Relaxed structures from a DFT study of the reaction Al(CH3)3(g) → Al(CH3)2* + CH3* (dissociative adsorption; Al(CH3)2 goes to the N atom and CH3 to the Ga atom) at two bonded surface atoms (bare Ga and bare N) on clean GaN(11-20)

They can include metastable forms and reference structures, such as a clean host or a free molecule. Learned potentials proposed many of the starting structures, and made any amorphous part.

A slab (AlC3Ga40H25N40), relaxed in r2SCAN+rVV10 with the first 32 atoms held:
109
Lattice="11.0051 0 0 0 10.3482 0 0 0 25" pbc="T T F"
H 3.844 2.071 6
H 9.347 2.071 6
H 1.658 4.658 6
H 7.161 4.658 6
H 3.844 7.245 6
H 9.347 7.245 6
H 1.658 9.832 6
H 7.161 9.832 6
H 1.394 2.281 6.458
H 6.897 2.281 6.458
H 4.109 4.868 6.458
H 9.611 4.868 6.458
H 1.394 7.455 6.458
H 6.897 7.455 6.458
H 4.109 10.042 6.458
H 9.611 10.042 6.458
Ga 0.917 0 7.284
Ga 6.42 0 7.284
N 0.917 1.949 7.284
N 6.42 1.949 7.284
Ga 4.585 2.587 7.284
Ga 10.088 2.587 7.284
N 4.585 4.536 7.284
N 10.088 4.536 7.284
Ga 0.917 5.174 7.284
Ga 6.42 5.174 7.284
N 0.917 7.123 7.284
N 6.42 7.123 7.284
Ga 4.585 7.761 7.284
Ga 10.088 7.761 7.284
N 4.585 9.71 7.284
N 10.088 9.71 7.284
Ga 3.646 0.034 8.869
Ga 9.149 0.028 8.868
N 3.692 1.979 8.9
N 9.188 1.973 8.887
Ga 1.859 2.615 8.872
Ga 7.355 2.612 8.869
N 1.814 4.561 8.898
N 7.318 4.559 8.888
Ga 3.645 5.196 8.875
Ga 9.151 5.201 8.868
N 3.687 7.142 8.891
N 9.188 7.146 8.888
Ga 1.856 7.787 8.87
Ga 7.358 7.789 8.867
N 1.818 9.733 8.89
N 7.319 9.733 8.888
N 6.431 1.977 10.447
Ga 6.403 5.205 10.447
Ga 0.907 0.032 10.457
Ga 6.402 0.03 10.451
N 0.936 1.982 10.459
Ga 4.594 2.607 10.497
Ga 10.101 2.616 10.453
N 4.566 4.565 10.478
N 10.072 4.567 10.452
Ga 0.906 5.201 10.477
N 0.937 7.153 10.455
N 6.431 7.154 10.452
Ga 4.593 7.791 10.457
Ga 10.104 7.79 10.452
N 4.563 9.741 10.458
N 10.075 9.741 10.451
N 9.162 1.971 12.049
N 7.332 4.549 12.048
N 7.34 9.722 12.049
Ga 3.649 0.032 12.098
Ga 9.151 0.029 12.085
N 3.672 1.977 12.096
Ga 1.85 2.607 12.107
Ga 7.332 2.6 12.091
N 1.823 4.559 12.101
Ga 3.638 5.188 12.091
Ga 9.158 5.194 12.089
N 3.667 7.135 12.075
N 9.168 7.139 12.055
Ga 1.843 7.784 12.101
Ga 7.358 7.784 12.085
N 1.832 9.731 12.071
Ga 0.719 0.145 13.435
Ga 6.274 0.153 13.432
Ga 10.241 2.738 13.43
Ga 6.283 5.317 13.415
Ga 4.78 7.915 13.424
Ga 10.257 7.916 13.426
Ga 0.736 5.318 13.52
N 0.903 1.956 13.647
N 6.441 1.962 13.623
N 10.052 4.548 13.64
N 0.915 7.15 13.64
N 6.441 7.125 13.643
N 4.596 9.719 13.636
N 10.053 9.725 13.643
Ga 4.66 2.563 13.674
N 4.595 4.544 13.662
H 1.507 4.105 15.087
H 4.108 1.105 15.414
Al 3.991 4.401 15.44
H 2.679 2.112 15.485
C 3.768 2.145 15.493
H 1.825 5.847 15.565
C 2.088 4.797 15.73
H 4.137 2.434 16.488
H 6.322 4.393 16.518
H 5.611 5.995 16.643
H 1.726 4.551 16.734
C 5.382 4.926 16.708
H 5.116 4.725 17.75

A slab (AlC3Ga40H25N40), relaxed in r2SCAN+rVV10 with the first 32 atoms held:
109
Lattice="11.0051 0 0 0 10.3482 0 0 0 25" pbc="T T F"
H 3.844 2.071 6
H 9.347 2.071 6
H 1.658 4.658 6
H 7.161 4.658 6
H 3.844 7.245 6
H 9.347 7.245 6
H 1.658 9.832 6
H 7.161 9.832 6
H 1.394 2.281 6.458
H 6.897 2.281 6.458
H 4.109 4.868 6.458
H 9.611 4.868 6.458
H 1.394 7.455 6.458
H 6.897 7.455 6.458
H 4.109 10.042 6.458
H 9.611 10.042 6.458
Ga 0.917 0 7.284
Ga 6.42 0 7.284
N 0.917 1.949 7.284
N 6.42 1.949 7.284
Ga 4.585 2.587 7.284
Ga 10.088 2.587 7.284
N 4.585 4.536 7.284
N 10.088 4.536 7.284
Ga 0.917 5.174 7.284
Ga 6.42 5.174 7.284
N 0.917 7.123 7.284
N 6.42 7.123 7.284
Ga 4.585 7.761 7.284
Ga 10.088 7.761 7.284
N 4.585 9.71 7.284
N 10.088 9.71 7.284
Ga 3.646 0.021 8.872
Ga 9.15 0.025 8.87
N 3.685 1.971 8.89
N 9.189 1.971 8.889
Ga 1.855 2.616 8.869
Ga 7.36 2.613 8.867
N 1.816 4.562 8.897
N 7.319 4.558 8.887
Ga 3.645 5.209 8.869
Ga 9.151 5.203 8.867
N 9.185 7.147 8.887
N 3.694 7.151 8.904
Ga 1.859 7.785 8.873
Ga 7.354 7.789 8.871
N 1.816 9.732 8.889
N 7.319 9.734 8.888
Ga 6.408 5.213 10.444
Ga 0.908 0.025 10.459
Ga 6.402 0.024 10.454
N 0.937 1.979 10.455
N 6.435 1.977 10.45
Ga 4.599 2.607 10.452
Ga 10.104 2.614 10.455
N 4.572 4.562 10.467
N 10.071 4.564 10.452
Ga 0.901 5.205 10.473
N 0.931 7.153 10.456
N 6.43 7.156 10.454
Ga 4.592 7.795 10.504
Ga 10.097 7.789 10.456
N 4.565 9.746 10.459
N 10.074 9.74 10.454
N 7.338 4.537 12.044
Ga 3.627 5.229 12.047
Ga 9.153 0.018 12.093
N 3.669 1.975 12.075
N 9.174 1.964 12.061
Ga 1.844 2.608 12.096
Ga 7.36 2.593 12.084
N 1.828 4.556 12.087
Ga 9.166 5.199 12.091
N 9.15 7.142 12.053
N 3.673 7.15 12.101
Ga 1.848 7.777 12.104
Ga 7.324 7.795 12.105
N 1.836 9.728 12.068
N 7.336 9.737 12.059
Ga 3.665 10.344 12.121
Ga 0.729 0.136 13.436
Ga 6.221 0.125 13.43
Ga 4.774 2.707 13.427
Ga 10.259 2.734 13.441
Ga 6.328 5.35 13.41
Ga 10.247 7.904 13.423
Ga 0.755 5.303 13.524
N 0.922 1.947 13.64
N 6.435 1.955 13.641
N 10.065 4.543 13.639
N 0.903 7.136 13.638
N 6.426 7.142 13.64
N 10.063 9.716 13.646
N 4.589 4.578 13.657
Ga 4.649 7.811 13.71
N 4.576 9.698 13.653
H 1.718 3.83 14.975
Al 3.957 5.242 15.333
H 2.612 7.669 15.309
C 3.643 7.393 15.539
C 2.095 4.618 15.651
H 1.359 5.426 15.769
H 4.182 8.293 15.857
H 6.273 5.361 16.479
H 3.617 6.867 16.507
H 5.622 3.736 16.618
H 2.05 4.1 16.618
C 5.347 4.796 16.647
H 5.047 5.013 17.678

A slab (AlC3Ga40H25N40), relaxed in r2SCAN+rVV10 with the first 32 atoms held:
109
Lattice="11.0051 0 0 0 10.3482 0 0 0 25" pbc="T T F"
H 3.844 2.071 6
H 9.347 2.071 6
H 1.658 4.658 6
H 7.161 4.658 6
H 3.844 7.245 6
H 9.347 7.245 6
H 1.658 9.832 6
H 7.161 9.832 6
H 1.394 2.281 6.458
H 6.897 2.281 6.458
H 4.109 4.868 6.458
H 9.611 4.868 6.458
H 1.394 7.455 6.458
H 6.897 7.455 6.458
H 4.109 10.042 6.458
H 9.611 10.042 6.458
Ga 0.917 0 7.284
Ga 6.42 0 7.284
N 0.917 1.949 7.284
N 6.42 1.949 7.284
Ga 4.585 2.587 7.284
Ga 10.088 2.587 7.284
N 4.585 4.536 7.284
N 10.088 4.536 7.284
Ga 0.917 5.174 7.284
Ga 6.42 5.174 7.284
N 0.917 7.123 7.284
N 6.42 7.123 7.284
Ga 4.585 7.761 7.284
Ga 10.088 7.761 7.284
N 4.585 9.71 7.284
N 10.088 9.71 7.284
Ga 3.646 0.033 8.869
Ga 9.15 0.028 8.867
N 3.692 1.979 8.9
N 9.188 1.973 8.887
Ga 1.859 2.615 8.872
Ga 7.356 2.612 8.868
N 1.813 4.561 8.899
N 7.317 4.559 8.888
Ga 3.644 5.195 8.876
Ga 9.151 5.201 8.868
N 3.687 7.142 8.891
N 9.187 7.146 8.888
Ga 1.856 7.787 8.869
Ga 7.358 7.789 8.867
N 1.818 9.734 8.89
N 7.319 9.732 8.888
N 6.432 1.976 10.446
Ga 6.402 5.204 10.447
Ga 0.907 0.032 10.457
Ga 6.402 0.029 10.451
N 0.938 1.983 10.46
Ga 4.596 2.608 10.495
Ga 10.103 2.618 10.453
N 4.564 4.565 10.481
N 10.072 4.568 10.453
Ga 0.906 5.202 10.48
N 0.936 7.153 10.454
N 6.43 7.153 10.451
Ga 4.592 7.79 10.457
Ga 10.104 7.789 10.452
N 4.564 9.739 10.456
N 10.075 9.74 10.45
N 9.168 1.971 12.049
N 7.329 4.548 12.049
N 7.341 9.72 12.049
Ga 3.649 0.03 12.094
Ga 9.152 0.03 12.083
N 3.674 1.977 12.095
Ga 1.852 2.61 12.108
Ga 7.339 2.6 12.088
N 1.821 4.562 12.104
Ga 3.636 5.187 12.096
Ga 9.157 5.193 12.09
N 3.665 7.134 12.076
N 9.166 7.139 12.054
Ga 1.84 7.785 12.099
Ga 7.356 7.781 12.084
N 1.832 9.733 12.071
Ga 0.721 0.149 13.437
Ga 6.275 0.149 13.432
Ga 10.247 2.738 13.432
Ga 6.28 5.314 13.418
Ga 4.777 7.914 13.424
Ga 10.254 7.922 13.422
Ga 0.733 5.318 13.535
N 6.451 1.957 13.62
N 10.048 4.546 13.639
N 6.437 7.122 13.643
N 0.909 7.155 13.635
N 4.595 9.719 13.634
N 10.053 9.731 13.644
N 0.914 1.959 13.653
Ga 4.675 2.563 13.659
N 4.592 4.538 13.674
H 1.577 4.039 14.966
H 3.851 1.07 15.189
H 1.89 5.823 15.379
C 3.914 2.111 15.54
Al 3.983 4.344 15.451
C 2.072 4.773 15.635
H 2.912 2.293 15.935
H 4.654 2.079 16.345
H 6.287 4.415 16.587
H 1.598 4.609 16.606
C 5.313 4.882 16.775
H 5.477 5.964 16.772
H 5.028 4.609 17.795

A slab (AlC3Ga40H25N40), relaxed in r2SCAN+rVV10 with the first 32 atoms held:
109
Lattice="11.0051 0 0 0 10.3482 0 0 0 25" pbc="T T F"
H 3.844 2.071 6
H 9.347 2.071 6
H 1.658 4.658 6
H 7.161 4.658 6
H 3.844 7.245 6
H 9.347 7.245 6
H 1.658 9.832 6
H 7.161 9.832 6
H 1.394 2.281 6.458
H 6.897 2.281 6.458
H 4.109 4.868 6.458
H 9.611 4.868 6.458
H 1.394 7.455 6.458
H 6.897 7.455 6.458
H 4.109 10.042 6.458
H 9.611 10.042 6.458
Ga 0.917 0 7.284
Ga 6.42 0 7.284
N 0.917 1.949 7.284
N 6.42 1.949 7.284
Ga 4.585 2.587 7.284
Ga 10.088 2.587 7.284
N 4.585 4.536 7.284
N 10.088 4.536 7.284
Ga 0.917 5.174 7.284
Ga 6.42 5.174 7.284
N 0.917 7.123 7.284
N 6.42 7.123 7.284
Ga 4.585 7.761 7.284
Ga 10.088 7.761 7.284
N 4.585 9.71 7.284
N 10.088 9.71 7.284
Ga 3.647 0.025 8.869
Ga 9.147 0.026 8.868
N 3.686 1.972 8.888
N 9.188 1.972 8.889
Ga 1.856 2.615 8.868
Ga 7.358 2.621 8.87
N 1.819 4.56 8.891
N 7.308 4.564 8.906
Ga 3.653 5.202 8.876
Ga 9.14 5.2 8.869
N 3.686 7.146 8.892
N 9.188 7.145 8.888
Ga 1.856 7.787 8.87
Ga 7.356 7.785 8.868
N 1.816 9.734 8.89
N 7.319 9.732 8.887
Ga 4.605 2.614 10.446
N 6.433 7.152 10.444
Ga 0.902 0.029 10.455
Ga 6.41 0.028 10.454
N 0.935 1.981 10.456
N 6.44 1.98 10.456
Ga 10.101 2.615 10.455
N 4.57 4.564 10.476
N 10.068 4.565 10.455
Ga 0.901 5.205 10.454
Ga 6.412 5.206 10.51
N 0.931 7.155 10.456
Ga 4.601 7.789 10.462
Ga 10.096 7.788 10.456
N 4.569 9.741 10.453
N 10.071 9.74 10.454
Ga 3.651 0.012 12.095
Ga 9.152 0.018 12.094
N 3.664 1.967 12.051
N 9.179 1.964 12.067
Ga 1.848 2.614 12.093
Ga 7.364 2.616 12.097
N 1.838 4.56 12.068
N 7.317 4.556 12.109
Ga 3.661 5.216 12.084
Ga 9.137 5.188 12.092
N 3.662 7.146 12.071
N 9.168 7.137 12.062
Ga 1.847 7.786 12.096
Ga 7.335 7.767 12.094
N 1.829 9.731 12.066
N 7.342 9.721 12.052
Ga 0.738 0.15 13.442
Ga 6.238 0.113 13.424
Ga 4.777 2.681 13.407
Ga 10.271 2.731 13.44
Ga 0.715 5.327 13.418
Ga 10.254 7.91 13.435
Ga 4.773 7.897 13.454
N 6.436 1.928 13.63
N 4.56 4.528 13.649
N 10.066 4.541 13.646
N 0.922 7.132 13.647
N 6.425 7.136 13.614
N 4.559 9.719 13.647
N 10.075 9.721 13.647
N 0.94 1.963 13.654
Ga 6.498 5.263 13.755
H 3.117 7.146 15.248
Al 4.253 4.838 15.438
C 7.003 4.659 15.584
H 7.075 3.575 15.669
H 7.986 5.098 15.776
C 3.824 6.677 15.95
H 4.714 7.311 16.038
H 2.892 2.813 16.174
H 4.607 2.441 16.318
H 6.381 5.037 16.414
C 3.862 3.232 16.469
H 3.32 6.731 16.92
H 3.816 3.414 17.547

A slab (AlC3Ga40H25N40), relaxed in r2SCAN+rVV10 with the first 32 atoms held:
109
Lattice="11.0051 0 0 0 10.3482 0 0 0 25" pbc="T T F"
H 3.844 2.071 6
H 9.347 2.071 6
H 1.658 4.658 6
H 7.161 4.658 6
H 3.844 7.245 6
H 9.347 7.245 6
H 1.658 9.832 6
H 7.161 9.832 6
H 1.394 2.281 6.458
H 6.897 2.281 6.458
H 4.109 4.868 6.458
H 9.611 4.868 6.458
H 1.394 7.455 6.458
H 6.897 7.455 6.458
H 4.109 10.042 6.458
H 9.611 10.042 6.458
Ga 0.917 0 7.284
Ga 6.42 0 7.284
N 0.917 1.949 7.284
N 6.42 1.949 7.284
Ga 4.585 2.587 7.284
Ga 10.088 2.587 7.284
N 4.585 4.536 7.284
N 10.088 4.536 7.284
Ga 0.917 5.174 7.284
Ga 6.42 5.174 7.284
N 0.917 7.123 7.284
N 6.42 7.123 7.284
Ga 4.585 7.761 7.284
Ga 10.088 7.761 7.284
N 4.585 9.71 7.284
N 10.088 9.71 7.284
Ga 3.647 0.025 8.869
Ga 9.147 0.026 8.868
N 3.686 1.972 8.888
N 9.188 1.972 8.889
Ga 1.856 2.615 8.868
Ga 7.358 2.621 8.87
N 1.819 4.56 8.892
N 7.308 4.564 8.906
Ga 3.652 5.202 8.876
Ga 9.141 5.2 8.869
N 3.687 7.146 8.893
N 9.188 7.146 8.888
Ga 1.857 7.787 8.87
Ga 7.356 7.785 8.868
N 1.816 9.733 8.89
N 7.319 9.732 8.887
Ga 4.604 2.614 10.446
N 6.434 7.152 10.444
Ga 0.902 0.028 10.456
Ga 6.409 0.028 10.454
N 0.934 1.98 10.455
N 6.44 1.981 10.456
Ga 10.101 2.615 10.455
N 4.569 4.564 10.476
N 10.069 4.565 10.455
Ga 0.901 5.205 10.454
Ga 6.411 5.205 10.507
N 0.932 7.155 10.456
Ga 4.601 7.788 10.463
Ga 10.097 7.789 10.456
N 4.569 9.74 10.454
N 10.071 9.74 10.453
Ga 3.652 0.011 12.096
Ga 9.153 0.019 12.094
N 3.663 1.964 12.051
N 9.179 1.964 12.067
Ga 1.847 2.613 12.093
Ga 7.363 2.613 12.097
N 1.834 4.559 12.067
N 7.322 4.554 12.108
Ga 3.657 5.215 12.086
Ga 9.142 5.19 12.092
N 3.663 7.146 12.073
N 9.169 7.138 12.062
Ga 1.847 7.785 12.098
Ga 7.337 7.77 12.092
N 1.829 9.731 12.066
N 7.342 9.723 12.052
Ga 0.738 0.15 13.442
Ga 6.239 0.117 13.425
Ga 4.772 2.681 13.407
Ga 10.271 2.732 13.44
Ga 0.718 5.326 13.423
Ga 10.256 7.91 13.436
Ga 4.773 7.896 13.458
N 6.435 1.931 13.632
N 4.56 4.528 13.639
N 0.922 7.132 13.648
N 6.429 7.137 13.613
N 4.561 9.718 13.648
N 10.075 9.722 13.647
N 0.939 1.963 13.653
N 10.065 4.542 13.651
Ga 6.479 5.265 13.725
H 3.157 7.09 15.297
Al 4.41 4.834 15.46
C 6.936 4.676 15.598
H 7.971 5.025 15.674
H 6.933 3.597 15.754
C 3.907 6.657 15.979
H 4.761 7.34 16.045
H 4.58 2.355 16.225
H 2.932 2.957 16.353
C 3.983 3.235 16.495
H 6.45 5.178 16.451
H 3.425 6.686 16.962
H 4.129 3.383 17.569

A slab (AlC3Ga40H25N40), relaxed in r2SCAN+rVV10 with the first 32 atoms held:
109
Lattice="11.0051 0 0 0 10.3482 0 0 0 25" pbc="T T F"
H 3.844 2.071 6
H 9.347 2.071 6
H 1.658 4.658 6
H 7.161 4.658 6
H 3.844 7.245 6
H 9.347 7.245 6
H 1.658 9.832 6
H 7.161 9.832 6
H 1.394 2.281 6.458
H 6.897 2.281 6.458
H 4.109 4.868 6.458
H 9.611 4.868 6.458
H 1.394 7.455 6.458
H 6.897 7.455 6.458
H 4.109 10.042 6.458
H 9.611 10.042 6.458
Ga 0.917 0 7.284
Ga 6.42 0 7.284
N 0.917 1.949 7.284
N 6.42 1.949 7.284
Ga 4.585 2.587 7.284
Ga 10.088 2.587 7.284
N 4.585 4.536 7.284
N 10.088 4.536 7.284
Ga 0.917 5.174 7.284
Ga 6.42 5.174 7.284
N 0.917 7.123 7.284
N 6.42 7.123 7.284
Ga 4.585 7.761 7.284
Ga 10.088 7.761 7.284
N 4.585 9.71 7.284
N 10.088 9.71 7.284
Ga 3.647 0.025 8.869
Ga 9.147 0.026 8.868
N 3.686 1.972 8.888
N 9.188 1.972 8.889
Ga 1.856 2.615 8.868
Ga 7.358 2.621 8.87
N 1.819 4.56 8.891
N 7.308 4.564 8.906
Ga 3.653 5.202 8.876
Ga 9.14 5.2 8.869
N 3.687 7.146 8.893
N 9.188 7.145 8.888
Ga 1.856 7.787 8.87
Ga 7.356 7.785 8.868
N 1.816 9.733 8.89
N 7.319 9.732 8.887
Ga 4.604 2.614 10.446
N 6.434 7.152 10.445
Ga 0.902 0.028 10.455
Ga 6.409 0.028 10.454
N 0.934 1.98 10.455
N 6.44 1.981 10.456
Ga 10.101 2.615 10.455
N 4.569 4.564 10.476
N 10.068 4.565 10.455
Ga 0.9 5.205 10.454
Ga 6.411 5.205 10.508
N 0.932 7.155 10.456
Ga 4.601 7.788 10.462
Ga 10.097 7.788 10.456
N 4.569 9.74 10.453
N 10.071 9.74 10.453
Ga 3.652 0.011 12.095
Ga 9.153 0.018 12.094
N 3.663 1.965 12.051
N 9.179 1.964 12.067
Ga 1.848 2.613 12.093
Ga 7.363 2.614 12.097
N 1.835 4.559 12.067
N 7.32 4.554 12.109
Ga 3.658 5.216 12.085
Ga 9.141 5.189 12.092
N 3.662 7.146 12.072
N 9.169 7.137 12.062
Ga 1.847 7.785 12.097
Ga 7.336 7.769 12.093
N 1.829 9.731 12.066
N 7.342 9.723 12.052
Ga 0.738 0.15 13.442
Ga 6.239 0.115 13.425
Ga 4.773 2.681 13.407
Ga 10.27 2.732 13.44
Ga 0.717 5.326 13.422
Ga 10.256 7.91 13.436
Ga 4.772 7.896 13.457
N 6.436 1.93 13.632
N 4.56 4.528 13.639
N 10.065 4.542 13.649
N 0.922 7.132 13.648
N 6.428 7.137 13.614
N 4.561 9.718 13.648
N 10.075 9.721 13.647
N 0.939 1.963 13.653
Ga 6.485 5.264 13.734
H 3.14 7.099 15.276
Al 4.364 4.831 15.452
C 6.943 4.669 15.597
H 6.953 3.588 15.733
H 7.966 5.039 15.715
C 3.874 6.657 15.969
H 4.737 7.326 16.046
H 4.588 2.364 16.222
H 2.916 2.905 16.285
H 6.413 5.142 16.442
C 3.949 3.22 16.473
H 3.378 6.694 16.945
H 4.045 3.365 17.553
